Relaxed structures from a DFT study of the midpoint of the slip by 1/6[11-2] on (111) in a random fcc Cu0.75Au0.25 alloy

They can include metastable forms and reference structures, such as a clean host or a free molecule. Learned potentials proposed many of the starting structures, and made any amorphous part.

The alloy (18 Au and 54 Cu atoms), relaxed in r2SCAN with the slip held at 50% of its length:
72
Lattice="7.9414 -4.585 0 0 9.1699 0 -0.6618 0.3821 13.0257" pbc="T T T"
Cu 6.003 1.201 1.113
Cu 7.215 3.449 1.078
Au 4.718 -1.13 1.231
Au 0.6 1.118 1.17
Au 2.066 3.492 1.199
Cu 4.712 3.488 1.217
Cu 7.311 -1.097 1.312
Cu 3.414 1.224 1.269
Cu 0.7 5.696 1.251
Cu 3.351 5.737 1.315
Cu 5.916 5.679 1.273
Cu 1.888 7.928 1.328
Au 7.329 1.973 3.226
Cu 7.268 -2.64 3.419
Au 3.195 -0.386 3.413
Cu 5.97 -0.44 3.393
Cu 0.572 -0.252 3.395
Cu 1.92 1.966 3.447
Au 4.596 2.016 3.434
Cu 0.714 4.157 3.399
Cu 5.961 4.298 3.402
Cu 2.039 6.391 3.371
Cu 4.698 6.425 3.402
Cu 3.321 4.271 3.452
Cu 7.245 -4.132 5.517
Cu 6.005 -2.005 5.51
Au 7.271 0.309 5.494
Cu 0.711 2.62 5.518
Au 0.69 7.339 5.528
Cu 4.563 0.4 5.583
Cu 1.963 0.477 5.567
Cu 3.27 2.703 5.603
Cu 5.899 2.751 5.585
Cu 2.028 4.882 5.553
Cu 4.658 4.878 5.555
Au 3.429 7.152 5.625
Cu 0.724 1.103 7.639
Cu 3.22 1.192 7.621
Cu 2.033 3.506 7.647
Au 7.351 -1.292 7.747
Cu 4.654 -1.224 7.731
Cu 4.529 3.496 7.731
Cu 0.723 5.729 7.741
Cu 5.836 5.709 7.677
Cu 1.991 8.016 7.705
Au 5.812 1.168 7.755
Au 7.241 3.542 7.782
Cu 3.287 5.682 7.769
Au 3.286 -0.383 9.778
Au 1.929 2.063 9.81
Cu 4.668 6.387 9.8
Cu 1.969 6.466 9.791
Cu 7.21 -2.817 9.885
Cu 7.261 1.928 9.888
Cu 4.606 2.022 9.933
Cu 5.883 4.194 9.898
Cu 0.711 4.349 9.885
Cu 3.34 4.279 9.877
Cu 0.629 8.799 9.886
Au 6.041 -0.45 10.068
Cu 0.578 2.766 11.935
Cu 2.022 4.879 11.933
Cu 7.205 4.934 11.922
Cu 4.65 0.479 12.039
Cu 5.91 2.656 11.972
Cu 4.731 4.842 12.044
Au 3.431 7.054 11.986
Au 0.594 7.187 12.039
Cu 3.365 2.733 12.079
Cu 6.051 -2.008 12.172
Cu 7.266 0.349 12.178
Au 1.944 0.469 12.17

The alloy (18 Au and 54 Cu atoms), relaxed in r2SCAN with the slip held at 50% of its length:
72
Lattice="7.9414 -4.585 0 0 9.1699 0 0 -0.7642 13.025" pbc="T T T"
Cu 6.608 0.849 0.993
Cu 1.411 5.364 1.029
Au 5.412 -1.493 1.118
Cu 4.013 0.818 1.117
Cu 2.592 7.573 1.124
Cu 7.873 2.99 1.175
Au 2.718 3.128 1.196
Cu 5.352 3.07 1.201
Cu 0.051 3.15 1.205
Cu 6.583 5.262 1.214
Cu 4.05 5.352 1.185
Au 1.23 0.721 1.308
Au 0.059 5.373 3.146
Cu 2.691 5.232 3.289
Cu 1.241 7.831 3.317
Au 3.852 -1.565 3.363
Cu 6.613 -1.637 3.399
Au 5.265 0.885 3.361
Cu 1.358 2.978 3.423
Cu 6.634 3.184 3.407
Cu 5.335 5.287 3.374
Cu 7.892 -3.775 3.516
Cu 2.64 0.85 3.487
Cu 4.001 3.135 3.485
Cu 6.646 -3.154 5.548
Au 7.922 -0.841 5.483
Cu 2.628 -0.682 5.538
Cu 5.219 -0.742 5.53
Cu 1.395 1.473 5.545
Cu 6.56 1.597 5.54
Cu 2.687 3.742 5.543
Cu 7.918 3.89 5.527
Au 1.332 6.195 5.455
Cu 3.961 1.564 5.588
Cu 5.336 3.742 5.574
Au 4.07 6.003 5.596
Cu 1.386 -0.054 7.633
Cu 3.871 0.057 7.582
Cu 2.708 2.378 7.635
Cu 5.32 -2.379 7.692
Au 6.453 0.019 7.717
Cu 5.199 2.357 7.734
Cu 1.378 4.582 7.714
Cu 6.513 4.561 7.705
Cu 2.631 6.86 7.656
Au 0.087 2.143 7.755
Au 7.895 2.383 7.754
Cu 3.958 4.548 7.756
Au 3.945 -1.533 9.706
Cu 7.896 0.767 9.845
Au 2.59 0.936 9.783
Cu 5.337 5.239 9.805
Cu 2.627 5.31 9.758
Cu 7.891 -3.962 9.935
Cu 5.28 0.877 9.917
Cu 6.572 3.049 9.932
Cu 4.013 3.14 9.875
Cu 1.367 3.196 9.893
Cu 1.275 7.659 9.854
Au 6.683 -1.596 10.032
Cu 5.322 -0.656 12.019
Cu 6.556 1.543 12.007
Cu 1.27 1.582 12.034
Cu 4.048 1.596 12.019
Cu 2.664 3.729 11.951
Cu 7.871 3.787 12.04
Au 4.042 5.948 11.952
Au 1.217 6.051 11.956
Cu 6.725 -3.199 12.092
Au 2.651 -0.687 12.054
Cu 5.36 3.725 12.054
Cu 0.021 3.752 12.108

The alloy (18 Au and 54 Cu atoms), relaxed in r2SCAN with the slip held at 50% of its length:
72
Lattice="7.9414 -4.585 0 0 9.1699 0 0.6618 0.3821 13.0193" pbc="T T T"
Cu 4.056 0.817 1.115
Cu 6.662 0.826 1.079
Au 2.733 3.103 1.148
Cu 5.361 3.077 1.096
Cu 7.857 3.077 1.078
Cu 1.374 5.319 1.108
Cu 6.558 5.282 1.146
Au 5.424 -1.509 1.174
Cu 7.987 -1.448 1.205
Au 1.205 0.773 1.19
Cu 4.041 5.329 1.19
Cu 2.575 7.555 1.153
Au 8.037 1.587 3.184
Cu 2.726 6 3.221
Cu 7.887 -3.005 3.346
Au 3.818 -0.767 3.279
Au 5.265 1.617 3.335
Cu 1.379 3.77 3.293
Cu 6.618 3.919 3.278
Cu 5.339 6.05 3.298
Cu 1.198 8.519 3.293
Cu 6.687 -0.784 3.411
Cu 2.56 1.57 3.381
Cu 4.011 3.889 3.376
Au 1.979 7.288 5.424
Cu 7.336 -2.027 5.538
Cu 0.648 0.446 5.481
Cu 3.311 0.466 5.548
Cu 2.072 2.632 5.523
Cu 7.168 2.723 5.478
Au 0.629 4.848 5.495
Cu 3.359 4.924 5.534
Cu 5.976 4.896 5.511
Au 4.768 -1.957 5.576
Cu 5.878 0.409 5.567
Cu 4.609 2.726 5.6
Cu 3.292 -1.173 7.642
Cu 2.041 1.086 7.609
Cu 4.532 1.205 7.59
Cu 3.365 3.539 7.626
Cu 7.17 -3.472 7.671
Cu 5.997 -1.238 7.703
Au 7.12 1.175 7.721
Cu 5.858 3.509 7.7
Cu 2.035 5.728 7.711
Cu 4.622 5.706 7.729
Au 0.617 8.11 7.711
Au 0.752 3.281 7.758
Au 4.61 -0.394 9.701
Cu 5.998 -2.784 9.795
Cu 1.935 -0.38 9.835
Au 3.241 2.077 9.76
Cu 4.669 4.284 9.846
Cu 0.632 6.514 9.839
Cu 3.299 6.458 9.754
Cu 0.601 1.766 9.906
Cu 5.939 2.018 9.905
Cu 7.228 4.186 9.888
Cu 2.031 4.351 9.888
Au 7.351 -0.431 10.032
Cu 3.321 4.886 11.941
Au 3.332 0.448 12.034
Cu 1.917 2.742 11.98
Cu 4.704 2.737 11.977
Cu 7.222 2.67 11.988
Cu 6.012 4.871 11.999
Cu 8.519 4.931 11.968
Au 4.715 7.104 11.972
Au 1.894 7.178 11.972
Cu 7.373 -2.035 12.075
Cu 6.007 0.484 12.054
Cu 0.672 4.908 12.126

The alloy (18 Au and 54 Cu atoms), relaxed in r2SCAN with the slip held at 50% of its length:
72
Lattice="7.9414 -4.585 0 0 9.1699 0 -0.6618 0.3821 13.023" pbc="T T T"
Cu 6.653 0.83 1.027
Cu 5.365 3.095 1.045
Au 5.407 -1.51 1.139
Cu 4.043 0.803 1.085
Cu 7.859 3.081 1.062
Cu 1.39 5.314 1.085
Cu 6.567 5.297 1.119
Au 1.219 0.759 1.221
Cu 0.048 3.133 1.182
Au 2.734 3.098 1.151
Cu 4.038 5.335 1.2
Cu 2.57 7.55 1.168
Au 0.077 6.13 3.133
Cu 6.625 3.916 3.24
Au 3.835 -0.772 3.3
Cu 6.636 -0.807 3.306
Cu 1.238 -0.687 3.335
Cu -0.028 1.595 3.339
Au 5.24 1.631 3.252
Cu 1.376 3.787 3.318
Cu 2.703 6.02 3.258
Cu 5.363 6.056 3.294
Cu 2.58 1.591 3.407
Cu 3.998 3.904 3.359
Cu -0.025 0.083 5.346
Cu 6.673 -2.383 5.41
Cu 5.192 0.014 5.414
Cu 6.576 2.349 5.356
Au -0.019 4.526 5.446
Cu 5.368 4.489 5.424
Cu 2.579 0.095 5.51
Cu 1.365 2.274 5.465
Cu 3.947 2.319 5.496
Cu 2.722 4.494 5.456
Au 4.093 6.746 5.54
Au 1.32 6.953 5.508
Cu 0.773 1.067 7.56
Cu 3.243 1.211 7.593
Au 5.842 1.169 7.602
Cu 2.039 3.501 7.605
Au 7.249 3.542 7.613
Cu 4.622 -1.18 7.689
Cu 4.521 3.519 7.67
Cu 5.8 5.714 7.652
Cu 2.01 8.004 7.699
Au 7.352 -1.343 7.754
Cu 0.703 5.711 7.774
Cu 3.246 5.712 7.766
Au 3.293 -0.383 9.738
Cu 7.248 1.949 9.793
Cu 4.632 2.015 9.848
Au 1.91 2.062 9.756
Cu 5.912 4.188 9.839
Cu 3.347 4.267 9.836
Cu 1.975 6.45 9.787
Cu 4.671 6.396 9.788
Cu 0.596 8.782 9.803
Cu 7.211 -2.821 9.901
Cu 0.707 4.333 9.896
Au 6.032 -0.401 9.993
Cu 5.901 2.678 11.943
Cu 2.005 4.876 11.944
Cu 6.05 -2.016 12.045
Au 1.988 0.443 12.04
Cu 4.682 0.489 12.022
Cu 0.6 2.734 11.989
Cu 3.385 2.731 11.957
Cu 4.698 4.878 11.965
Cu 7.198 4.939 11.962
Au 3.382 7.094 11.975
Au 0.562 7.178 11.959
Cu 7.296 0.318 12.103

The alloy (18 Au and 54 Cu atoms), relaxed in r2SCAN with the slip held at 50% of its length:
72
Lattice="7.9414 -4.585 0 0 9.1699 0 0 -0.7642 13.0333" pbc="T T T"
Cu 6.646 0.821 1.014
Cu 7.851 3.098 1.045
Au 5.407 -1.523 1.089
Cu 4.059 0.815 1.075
Cu 0.046 3.119 1.138
Au 2.731 3.104 1.13
Cu 5.361 3.099 1.079
Cu 1.375 5.308 1.069
Cu 6.578 5.297 1.109
Cu 2.574 7.551 1.138
Au 1.234 0.759 1.179
Cu 4.032 5.337 1.176
Au 0.061 6.146 3.101
Au 3.859 -0.768 3.248
Cu 2.694 6.017 3.226
Cu 5.358 -3.124 3.262
Cu 7.916 -3.01 3.316
Cu 6.633 -0.819 3.253
Cu 1.239 -0.663 3.312
Au 5.251 1.638 3.29
Cu 1.374 3.781 3.282
Cu 6.621 3.918 3.271
Cu 2.599 1.592 3.36
Cu 3.978 3.9 3.363
Cu 7.901 -4.508 5.388
Cu 6.656 -2.373 5.368
Au 7.929 -0.072 5.368
Cu 5.237 0.025 5.437
Cu 2.649 0.085 5.424
Cu 1.392 2.247 5.397
Cu 5.323 4.5 5.436
Au 1.323 6.949 5.427
Au 4.07 -2.411 5.473
Cu 3.948 2.322 5.518
Cu 6.558 2.374 5.459
Cu 2.688 4.481 5.492
Cu 1.382 0.726 7.443
Cu 6.49 -3.808 7.514
Cu 5.329 -1.571 7.524
Cu 2.621 -1.51 7.536
Cu 3.913 0.755 7.498
Au 0.089 2.908 7.603
Cu 5.199 3.131 7.645
Cu 1.368 5.324 7.649
Au 6.488 0.787 7.652
Cu 2.708 3.052 7.667
Au 7.876 3.197 7.7
Cu 3.937 5.296 7.653
Au 3.943 -1.572 9.665
Au 2.594 0.954 9.713
Cu 5.353 5.222 9.747
Cu 7.894 -3.929 9.759
Cu 7.916 0.817 9.819
Cu 2.63 5.286 9.763
Cu 1.291 7.617 9.846
Au 6.665 -1.557 9.944
Cu 5.268 0.857 9.917
Cu 6.565 3.024 9.924
Cu 1.347 3.208 9.9
Cu 4.009 3.154 9.871
Cu 1.257 1.581 11.947
Cu 2.648 3.733 11.948
Cu 7.879 3.818 11.937
Au 4.047 5.94 11.936
Cu 6.713 -3.172 11.995
Au 2.679 -0.697 12.005
Cu 5.345 -0.672 12.007
Cu 6.559 1.53 11.984
Cu 4.042 1.592 11.977
Cu 5.356 3.73 12.008
Au 1.226 6.032 11.973
Cu 7.937 -0.831 12.076

The alloy (18 Au and 54 Cu atoms), relaxed in r2SCAN with the slip held at 50% of its length:
72
Lattice="7.9414 -4.585 0 0 9.1699 0 0.6618 0.3821 13.0243" pbc="T T T"
Cu 6.659 0.816 1.014
Cu 7.867 3.076 1.04
Cu 1.359 5.308 1.021
Au 5.4 -1.517 1.106
Cu 7.988 -1.459 1.15
Cu 4.045 0.832 1.076
Au 2.733 3.128 1.094
Cu 5.364 3.098 1.05
Cu 4.039 5.341 1.148
Cu 6.582 5.279 1.139
Cu 2.558 7.54 1.103
Au 1.24 0.758 1.174
Au 8.012 1.539 3.097
Au 3.834 -0.752 3.232
Cu 2.702 6.021 3.188
Cu 7.917 -3.012 3.328
Cu 6.629 -0.825 3.274
Cu 2.59 1.61 3.344
Au 5.258 1.635 3.267
Cu 1.372 3.783 3.271
Cu 3.995 3.906 3.317
Cu 6.625 3.907 3.275
Cu 5.365 6.047 3.261
Cu 1.224 8.505 3.3
Cu 6.669 -2.392 5.407
Au 7.93 -0.093 5.394
Cu 5.227 0.032 5.434
Cu 2.627 0.092 5.418
Cu 1.374 2.241 5.409
Cu 6.556 2.356 5.44
Cu 2.692 4.51 5.404
Cu 5.327 4.507 5.42
Cu 7.902 4.645 5.398
Au 4.088 6.788 5.45
Au 1.343 6.938 5.401
Cu 3.94 2.335 5.451
Cu 1.363 0.709 7.474
Cu 3.872 0.839 7.461
Cu 2.696 3.137 7.501
Cu 2.647 7.644 7.529
Cu 5.343 -1.617 7.558
Au 6.469 0.778 7.644
Cu 5.198 3.112 7.579
Cu 1.381 5.347 7.621
Cu 3.952 5.307 7.59
Cu 6.508 5.322 7.562
Au 8.025 -1.676 7.684
Au 7.887 3.139 7.662
Au 3.966 -0.774 9.557
Au 2.506 1.65 9.64
Cu 5.271 5.99 9.645
Cu 2.678 6.102 9.621
Cu 3.991 3.852 9.682
Cu 1.268 8.439 9.732
Cu 7.792 -3.224 9.827
Cu 5.279 1.617 9.822
Cu 8.004 1.587 9.849
Cu 6.521 3.786 9.801
Cu 1.449 3.996 9.806
Au 6.751 -0.771 9.993
Cu 3.264 4.877 11.82
Cu 4.706 2.784 11.913
Au 1.847 7.135 11.895
Au 4.701 7.098 11.927
Cu 8.524 0.26 11.997
Au 3.379 0.451 11.988
Cu 6.007 0.539 12.042
Cu 1.967 2.73 11.976
Cu 7.202 2.694 11.959
Cu 6.047 4.912 11.957
Cu 0.618 9.505 11.958
Cu 7.428 -2.06 12.095

The alloy (18 Au and 54 Cu atoms), relaxed in r2SCAN with the slip held at 50% of its length:
72
Lattice="7.943 -4.5859 0 0 9.1718 0 -0.6619 0.3822 13.0221" pbc="T T T"
Au 1.98 3.306 1.097
Cu 7.19 -1.183 1.23
Au 1.963 -0.984 1.156
Cu 0.479 1.18 1.199
Cu 3.436 1.155 1.196
Cu 4.718 3.426 1.16
Au 0.551 5.737 1.167
Cu 5.923 5.731 1.194
Cu 7.213 3.552 1.344
Cu 3.342 5.682 1.266
Cu 4.675 -1.094 1.371
Cu 5.924 1.202 1.394
Cu 1.939 1.836 3.342
Cu 7.34 -2.666 3.359
Au 4.748 -2.604 3.437
Cu 0.599 -0.278 3.41
Cu 3.282 -0.285 3.359
Cu 6.078 -0.343 3.356
Cu 4.671 1.881 3.361
Cu 7.197 1.954 3.43
Cu 0.634 4.144 3.385
Au 3.37 4.136 3.351
Cu 6.024 4.211 3.415
Au 1.936 6.547 3.45
Cu 7.353 0.335 5.448
Cu 0.637 2.626 5.43
Au 4.672 0.25 5.474
Cu 1.92 0.384 5.507
Cu 5.91 2.782 5.506
Cu 7.239 -4.137 5.552
Cu 6.003 -1.992 5.566
Au 3.269 2.689 5.601
Cu 1.958 4.959 5.614
Cu 4.668 4.999 5.634
Cu 3.287 7.195 5.659
Au 0.548 7.322 5.66
Au 7.335 -1.248 7.6
Cu 4.57 -1.292 7.726
Cu 0.634 1.075 7.688
Au 6.061 1.294 7.693
Cu 2.049 3.485 7.747
Cu 0.744 5.706 7.691
Cu 3.352 5.684 7.682
Cu 5.932 5.686 7.723
Cu 1.968 8.033 7.703
Au 3.247 1.1 7.831
Cu 4.657 3.534 7.772
Cu 7.272 3.576 7.802
Cu 4.685 6.366 9.844
Au 2.031 6.549 9.795
Cu 7.268 -2.806 9.868
Au 5.865 -0.464 9.913
Cu 3.252 -0.359 9.935
Cu 0.632 -0.333 9.862
Cu 1.972 1.864 9.921
Cu 4.611 2.002 9.921
Cu 7.288 1.982 9.894
Au 0.731 4.13 9.918
Cu 3.391 4.178 9.875
Cu 5.969 4.213 9.856
Cu 1.92 0.446 11.935
Cu 0.687 7.294 11.937
Cu 7.324 -4.194 12.023
Cu 7.313 0.286 12.024
Cu 0.608 2.546 11.965
Cu 3.2 2.759 12.004
Cu 2.036 4.976 12.02
Cu 4.661 4.954 12.004
Cu 6.056 -2.027 12.071
Au 6.004 2.767 12.093
Au 3.381 7.204 12.147
Au 4.564 0.473 12.184

The alloy (18 Au and 54 Cu atoms), relaxed in r2SCAN with the slip held at 50% of its length:
72
Lattice="7.943 -4.5859 0 0 9.1718 0 0 -0.7643 13.033" pbc="T T T"
Cu 6.634 -3.82 1.028
Au 2.605 2.977 1.016
Au 1.182 5.394 1.028
Cu 7.858 -1.578 1.116
Cu 1.201 0.806 1.126
Cu 5.366 3.082 1.109
Cu 4.025 5.249 1.103
Cu 7.9 3.183 1.246
Cu 5.343 -1.572 1.292
Au 2.626 -1.368 1.26
Cu 4.029 0.826 1.296
Cu 6.567 0.773 1.297
Cu 6.741 -1.452 3.331
Cu 2.572 0.701 3.345
Cu 0.041 0.764 3.322
Au 4.04 2.972 3.325
Au 5.406 5.465 3.313
Cu 3.96 -1.43 3.442
Cu 5.36 0.699 3.404
Cu 7.885 0.792 3.412
Cu 1.287 2.994 3.352
Cu 6.679 3.042 3.404
Au 2.609 5.414 3.375
Cu 1.239 7.744 3.476
Cu 1.284 1.479 5.406
Cu 0.075 3.773 5.423
Cu 6.642 -3.152 5.506
Au 5.352 -0.896 5.513
Cu 2.577 -0.75 5.543
Cu 6.582 1.644 5.502
Au 3.928 1.545 5.6
Cu 2.621 3.813 5.566
Cu 5.325 3.864 5.578
Cu 7.893 3.887 5.554
Cu 3.956 6.046 5.611
Au 1.23 6.159 5.637
Au 0.031 2.187 7.56
Cu 4.008 4.529 7.641
Cu 5.216 -2.455 7.71
Cu 1.296 -0.059 7.699
Au 6.741 0.165 7.686
Cu 2.697 2.333 7.73
Cu 5.327 2.394 7.745
Cu 1.414 4.543 7.659
Cu 6.589 4.535 7.696
Cu 2.635 6.888 7.686
Cu 0.017 7.022 7.785
Au 3.909 -0.037 7.851
Cu 4.051 3.023 9.838
Cu 6.646 3.068 9.83
Cu 5.344 5.207 9.816
Au 2.684 5.392 9.764
Cu 7.926 -3.94 9.854
Au 6.51 -1.608 9.871
Cu 5.303 0.857 9.9
Au 1.371 2.971 9.895
Cu 0.041 5.43 9.871
Cu 1.305 7.705 9.875
Cu 3.89 -1.495 9.955
Cu 2.624 0.708 9.96
Cu 3.953 1.574 11.931
Cu 6.67 -3.144 12.03
Cu 7.919 -0.841 12
Cu 2.565 -0.687 12.041
Cu 1.237 1.445 11.996
Cu 2.69 3.784 11.97
Cu 5.326 3.776 11.976
Cu 1.369 6.218 11.959
Cu 0.027 8.45 12.001
Au 6.724 1.592 12.051
Au 4.036 6.027 12.081
Au 5.239 -0.71 12.18

The alloy (18 Au and 54 Cu atoms), relaxed in r2SCAN with the slip held at 50% of its length:
72
Lattice="7.943 -4.5859 0 0 9.1718 0 0.6619 0.3822 13.0308" pbc="T T T"
Au 2.61 2.936 1.022
Au 1.203 5.366 1.05
Cu 7.86 -1.588 1.08
Cu 1.17 0.776 1.131
Cu 5.347 3.077 1.129
Cu 4.038 5.305 1.143
Cu 6.607 5.349 1.089
Cu 5.359 -1.511 1.189
Au 2.64 -1.348 1.215
Cu 4.042 0.807 1.244
Cu 6.573 0.802 1.202
Cu 7.887 3.153 1.222
Cu 6.737 -0.707 3.156
Cu 5.349 1.552 3.231
Cu 1.249 3.739 3.245
Cu 8.032 -3.053 3.254
Cu 2.613 1.413 3.279
Cu 7.842 1.589 3.299
Au 3.963 3.751 3.266
Cu 6.672 3.863 3.297
Cu 4.076 -0.657 3.4
Au 2.559 6.111 3.39
Au 5.435 6.208 3.367
Cu 1.234 8.482 3.363
Cu 7.251 -2.013 5.378
Au 5.955 0.235 5.394
Cu 1.958 2.61 5.358
Cu 0.715 4.939 5.356
Cu 3.236 0.408 5.53
Cu 0.617 0.46 5.537
Cu 7.284 2.79 5.453
Cu 4.573 -1.997 5.644
Au 4.658 2.709 5.611
Cu 3.3 4.942 5.643
Cu 6.003 4.988 5.628
Au 1.914 7.343 5.685
Au 0.688 3.332 7.476
Au 7.389 1.297 7.616
Cu 7.258 -3.472 7.695
Cu 5.892 -1.296 7.662
Cu 3.297 -1.128 7.726
Cu 1.96 1.091 7.695
Cu 3.36 3.46 7.731
Cu 2.06 5.685 7.674
Cu 4.672 5.675 7.675
Au 4.584 1.099 7.826
Cu 6.002 3.541 7.765
Cu 0.661 8.177 7.797
Cu 6.003 -2.805 9.805
Au 7.191 -0.464 9.823
Cu 0.655 1.798 9.839
Cu 4.715 4.178 9.849
Cu 7.305 4.237 9.833
Au 3.325 6.528 9.782
Cu 0.683 6.572 9.838
Cu 4.553 -0.366 9.924
Cu 1.961 -0.32 9.885
Cu 3.3 1.849 9.94
Cu 5.971 2.011 9.867
Au 2.032 4.102 9.876
Cu 4.617 2.723 11.921
Cu 7.34 -2.003 12.015
Cu 0.68 0.431 12.008
Cu 3.226 0.462 12.023
Cu 1.91 2.587 11.986
Au 7.373 2.751 12.023
Cu 0.651 4.902 11.986
Cu 3.347 4.918 11.983
Cu 5.99 4.93 11.997
Cu 2.019 7.352 11.97
Au 5.898 0.441 12.095
Au 4.704 7.162 12.063

The alloy (18 Au and 54 Cu atoms), relaxed in r2SCAN with the slip held at 50% of its length:
72
Lattice="7.943 -4.5859 0 0 9.1718 0 -0.6619 0.3822 13.0337" pbc="T T T"
Au 1.202 5.363 1.043
Cu 7.858 -1.578 1.117
Au 2.625 -1.351 1.128
Cu 1.171 0.79 1.133
Au 2.609 2.952 1.05
Cu 5.357 3.057 1.105
Cu 4.043 5.284 1.092
Cu 6.624 5.334 1.058
Cu 5.361 -1.488 1.16
Cu 4.025 0.822 1.244
Cu 6.568 0.795 1.214
Cu -0.049 7.731 1.19
Cu 6.71 -0.71 3.213
Au 5.412 -2.982 3.261
Cu 1.26 -0.666 3.308
Cu 3.958 -0.678 3.297
Cu 0.065 1.55 3.275
Cu 2.579 1.467 3.308
Cu 5.351 1.498 3.267
Cu 1.278 3.758 3.302
Au 4.044 3.76 3.263
Cu 6.699 3.834 3.273
Au 2.601 6.137 3.336
Cu -0.083 6.15 3.282
Cu 6.583 2.377 5.348
Cu 0.059 4.556 5.317
Cu 6.68 -2.402 5.395
Au 5.337 -0.136 5.403
Cu 2.586 0.004 5.428
Cu -0.032 0.06 5.412
Cu 1.251 2.287 5.445
Au 3.912 2.319 5.519
Cu 2.597 4.591 5.512
Cu 5.337 4.604 5.518
Cu 3.99 6.795 5.53
Au 1.221 6.942 5.54
Au 7.345 -1.242 7.531
Cu 2.074 3.453 7.65
Cu 7.316 3.546 7.623
Cu 3.37 5.678 7.641
Cu 4.537 -1.266 7.708
Cu 1.944 -1.113 7.696
Cu 0.622 1.081 7.669
Au 6.047 1.307 7.679
Cu 4.658 3.553 7.743
Cu 0.746 5.652 7.656
Cu 5.943 5.702 7.662
Au 3.22 1.109 7.818
Au 2.015 6.533 9.741
Cu 7.273 -2.787 9.843
Cu 0.62 -0.328 9.829
Cu 7.32 1.998 9.824
Cu 3.386 4.178 9.825
Cu 6.001 4.217 9.77
Cu 4.695 6.351 9.784
Au 5.866 -0.471 9.855
Cu 3.22 -0.352 9.913
Cu 1.958 1.856 9.941
Cu 4.62 2.016 9.869
Au 0.723 4.11 9.881
Cu 3.276 2.736 11.925
Cu 0.699 7.335 11.929
Cu 7.309 -4.163 11.985
Cu 6.027 -2.002 12.031
Cu 7.264 0.312 11.992
Cu 1.887 0.467 11.987
Cu 0.585 2.6 12.003
Au 6.053 2.746 11.998
Cu 2.025 4.923 11.98
Cu 4.679 4.92 11.964
Au 3.398 7.155 12.022
Au 4.554 0.457 12.099

The alloy (18 Au and 54 Cu atoms), relaxed in r2SCAN with the slip held at 50% of its length:
72
Lattice="7.943 -4.5859 0 0 9.1718 0 0 -0.7643 13.0301" pbc="T T T"
Cu 6.626 -3.837 1.042
Au 2.609 2.962 1.036
Au 1.189 5.364 1.028
Cu 7.852 -1.583 1.095
Cu 5.357 -1.503 1.128
Au 2.634 -1.362 1.11
Cu 1.184 0.786 1.12
Cu 5.357 3.068 1.119
Cu 4.038 5.299 1.066
Cu 4.031 0.823 1.216
Cu 6.561 0.783 1.208
Cu 7.898 3.15 1.212
Au 5.408 -2.981 3.242
Cu 6.709 -0.717 3.199
Cu 0.056 1.54 3.241
Cu 1.268 -0.658 3.309
Cu 3.97 -0.68 3.271
Cu 2.607 1.457 3.274
Cu 5.358 1.51 3.256
Cu 7.853 1.569 3.288
Cu 1.268 3.763 3.271
Au 4.033 3.758 3.263
Cu 6.7 3.834 3.295
Au 2.588 6.138 3.318
Cu 1.304 2.23 5.305
Cu 0.044 4.558 5.304
Cu 7.908 -4.52 5.432
Cu 6.652 -2.373 5.397
Au 5.344 -0.111 5.373
Cu 2.593 -0.005 5.432
Cu 6.578 2.387 5.405
Cu 3.946 -2.349 5.484
Au 3.938 2.298 5.536
Cu 2.595 4.558 5.47
Cu 5.347 4.615 5.474
Au 1.216 6.952 5.534
Au 0.069 2.99 7.423
Cu 5.235 -1.684 7.534
Cu 1.351 5.318 7.516
Cu 4.029 5.319 7.468
Cu 6.628 -3.844 7.559
Cu 1.302 0.687 7.598
Cu 2.723 3.15 7.641
Cu 2.627 -1.64 7.661
Au 6.693 0.919 7.655
Cu 5.334 3.2 7.671
Cu 0.006 7.792 7.697
Au 3.882 0.668 7.787
Cu 5.349 5.178 9.706
Au 2.684 5.437 9.654
Cu 7.918 -3.957 9.797
Au 6.527 -1.62 9.783
Cu 3.912 -1.392 9.774
Cu 4.042 3.011 9.838
Cu 6.647 3.039 9.808
Cu 5.31 0.85 9.919
Au 1.379 2.967 9.874
Cu 0.048 5.399 9.874
Cu 1.298 7.707 9.857
Cu 2.582 0.703 9.969
Cu 3.942 1.586 11.932
Cu 1.371 6.185 11.915
Cu 6.678 -3.148 11.992
Cu 7.915 -0.845 11.974
Cu 0.031 -0.719 11.982
Cu 2.565 -0.683 11.983
Cu 1.235 1.455 11.996
Au 6.721 1.6 12.035
Cu 2.684 3.79 11.956
Cu 5.336 3.782 11.951
Au 4.05 6.017 11.95
Au 5.227 -0.708 12.067
